Relaxed structures: AgAl3Bi2Se2

Hydrostatic pressure was applied to AgAl3Bi2Se2. The atoms and the lattice relaxed at each pressure.

AgAl3Bi2Se2 (P-4m2), relaxed in LDA (GPAW):
{"group": "P-4m2", "cell": {"a": 4.259, "c": 11.931}, "sites": [["Ag", "1a", 0, 0, 0], ["Al", "1d", 0, 0, 0.5], ["Al", "2f", 0.5, 0.5, 0.2288], ["Bi", "2g", 0, 0.5, 0.3638], ["Se", "2g", 0, 0.5, 0.8777]]}

AgAl3Bi2Se2 (P-4m2), relaxed in MS-PBEl (VASP):
{"group": "P-4m2", "cell": {"a": 4.319, "c": 12.346}, "sites": [["Ag", "1a", 0, 0, 0], ["Al", "1d", 0, 0, 0.5], ["Al", "2f", 0.5, 0.5, 0.2327], ["Bi", "2g", 0, 0.5, 0.366], ["Se", "2g", 0, 0.5, 0.8725]]}

AgAl3Bi2Se2 (P-4m2), at 1 GPa, relaxed in HSE06 (VASP):
{"group": "P-4m2", "cell": {"a": 4.263, "c": 12.241}, "sites": [["Ag", "1a", 0, 0, 0], ["Al", "1d", 0, 0, 0.5], ["Al", "2f", 0.5, 0.5, 0.2341], ["Bi", "2g", 0, 0.5, 0.3665], ["Se", "2g", 0, 0.5, 0.8701]]}

AgAl3Bi2Se2 (P-4m2), at 1 GPa, relaxed in PBEsol (Quantum ESPRESSO):
{"group": "P-4m2", "cell": {"a": 4.271, "c": 11.997}, "sites": [["Ag", "1a", 0, 0, 0], ["Al", "1d", 0, 0, 0.5], ["Al", "2f", 0.5, 0.5, 0.229], ["Bi", "2g", 0, 0.5, 0.364], ["Se", "2g", 0, 0.5, 0.8767]]}

AgAl3Bi2Se2 (P-4m2), at 1 GPa, relaxed in r2SCAN (VASP):
{"group": "P-4m2", "cell": {"a": 4.272, "c": 12.164}, "sites": [["Ag", "1a", 0, 0, 0], ["Al", "1d", 0, 0, 0.5], ["Al", "2f", 0.5, 0.5, 0.2326], ["Bi", "2g", 0, 0.5, 0.3657], ["Se", "2g", 0, 0.5, 0.8717]]}

AgAl3Bi2Se2 (P-4m2), at 1 GPa, relaxed in LDA (GPAW):
{"group": "P-4m2", "cell": {"a": 4.237, "c": 11.849}, "sites": [["Ag", "1a", 0, 0, 0], ["Al", "1d", 0, 0, 0.5], ["Al", "2f", 0.5, 0.5, 0.2285], ["Bi", "2g", 0, 0.5, 0.3636], ["Se", "2g", 0, 0.5, 0.8779]]}

AgAl3Bi2Se2 (P-4m2), at 1 GPa, relaxed in MS-PBEl (VASP):
{"group": "P-4m2", "cell": {"a": 4.292, "c": 12.234}, "sites": [["Ag", "1a", 0, 0, 0], ["Al", "1d", 0, 0, 0.5], ["Al", "2f", 0.5, 0.5, 0.2323], ["Bi", "2g", 0, 0.5, 0.3657], ["Se", "2g", 0, 0.5, 0.8731]]}

AgAl3Bi2Se2 (P-4m2), at 2 GPa, relaxed in HSE06 (VASP):
{"group": "P-4m2", "cell": {"a": 4.24, "c": 12.155}, "sites": [["Ag", "1a", 0, 0, 0], ["Al", "1d", 0, 0, 0.5], ["Al", "2f", 0.5, 0.5, 0.2335], ["Bi", "2g", 0, 0.5, 0.3663], ["Se", "2g", 0, 0.5, 0.8707]]}

AgAl3Bi2Se2 (P-4m2), at 2 GPa, relaxed in PBEsol (Quantum ESPRESSO):
{"group": "P-4m2", "cell": {"a": 4.249, "c": 11.913}, "sites": [["Ag", "1a", 0, 0, 0], ["Al", "1d", 0, 0, 0.5], ["Al", "2f", 0.5, 0.5, 0.2286], ["Bi", "2g", 0, 0.5, 0.3638], ["Se", "2g", 0, 0.5, 0.8769]]}

AgAl3Bi2Se2 (P-4m2), at 2 GPa, relaxed in r2SCAN (VASP):
{"group": "P-4m2", "cell": {"a": 4.249, "c": 12.081}, "sites": [["Ag", "1a", 0, 0, 0], ["Al", "1d", 0, 0, 0.5], ["Al", "2f", 0.5, 0.5, 0.2321], ["Bi", "2g", 0, 0.5, 0.3655], ["Se", "2g", 0, 0.5, 0.8722]]}

AgAl3Bi2Se2 (P-4m2), at 2 GPa, relaxed in LDA (GPAW):
{"group": "P-4m2", "cell": {"a": 4.216, "c": 11.773}, "sites": [["Ag", "1a", 0, 0, 0], ["Al", "1d", 0, 0, 0.5], ["Al", "2f", 0.5, 0.5, 0.2283], ["Bi", "2g", 0, 0.5, 0.3635], ["Se", "2g", 0, 0.5, 0.878]]}

AgAl3Bi2Se2 (P-4m2), at 2 GPa, relaxed in MS-PBEl (VASP):
{"group": "P-4m2", "cell": {"a": 4.269, "c": 12.137}, "sites": [["Ag", "1a", 0, 0, 0], ["Al", "1d", 0, 0, 0.5], ["Al", "2f", 0.5, 0.5, 0.2317], ["Bi", "2g", 0, 0.5, 0.3653], ["Se", "2g", 0, 0.5, 0.8738]]}

AgAl3Bi2Se2 (P-4m2), at 3 GPa, relaxed in HSE06 (VASP):
{"group": "P-4m2", "cell": {"a": 4.218, "c": 12.075}, "sites": [["Ag", "1a", 0, 0, 0], ["Al", "1d", 0, 0, 0.5], ["Al", "2f", 0.5, 0.5, 0.2331], ["Bi", "2g", 0, 0.5, 0.366], ["Se", "2g", 0, 0.5, 0.8712]]}

AgAl3Bi2Se2 (P-4m2), at 3 GPa, relaxed in PBEsol (Quantum ESPRESSO):
{"group": "P-4m2", "cell": {"a": 4.229, "c": 11.834}, "sites": [["Ag", "1a", 0, 0, 0], ["Al", "1d", 0, 0, 0.5], ["Al", "2f", 0.5, 0.5, 0.2283], ["Bi", "2g", 0, 0.5, 0.3637], ["Se", "2g", 0, 0.5, 0.8771]]}

AgAl3Bi2Se2 (P-4m2), at 3 GPa, relaxed in r2SCAN (VASP):
{"group": "P-4m2", "cell": {"a": 4.229, "c": 12.001}, "sites": [["Ag", "1a", 0, 0, 0], ["Al", "1d", 0, 0, 0.5], ["Al", "2f", 0.5, 0.5, 0.2317], ["Bi", "2g", 0, 0.5, 0.3653], ["Se", "2g", 0, 0.5, 0.8725]]}

AgAl3Bi2Se2 (P-4m2), at 3 GPa, relaxed in LDA (GPAW):
{"group": "P-4m2", "cell": {"a": 4.197, "c": 11.7}, "sites": [["Ag", "1a", 0, 0, 0], ["Al", "1d", 0, 0, 0.5], ["Al", "2f", 0.5, 0.5, 0.228], ["Bi", "2g", 0, 0.5, 0.3634], ["Se", "2g", 0, 0.5, 0.878]]}

AgAl3Bi2Se2 (P-4m2), at 3 GPa, relaxed in MS-PBEl (VASP):
{"group": "P-4m2", "cell": {"a": 4.247, "c": 12.049}, "sites": [["Ag", "1a", 0, 0, 0], ["Al", "1d", 0, 0, 0.5], ["Al", "2f", 0.5, 0.5, 0.2311], ["Bi", "2g", 0, 0.5, 0.3651], ["Se", "2g", 0, 0.5, 0.8743]]}
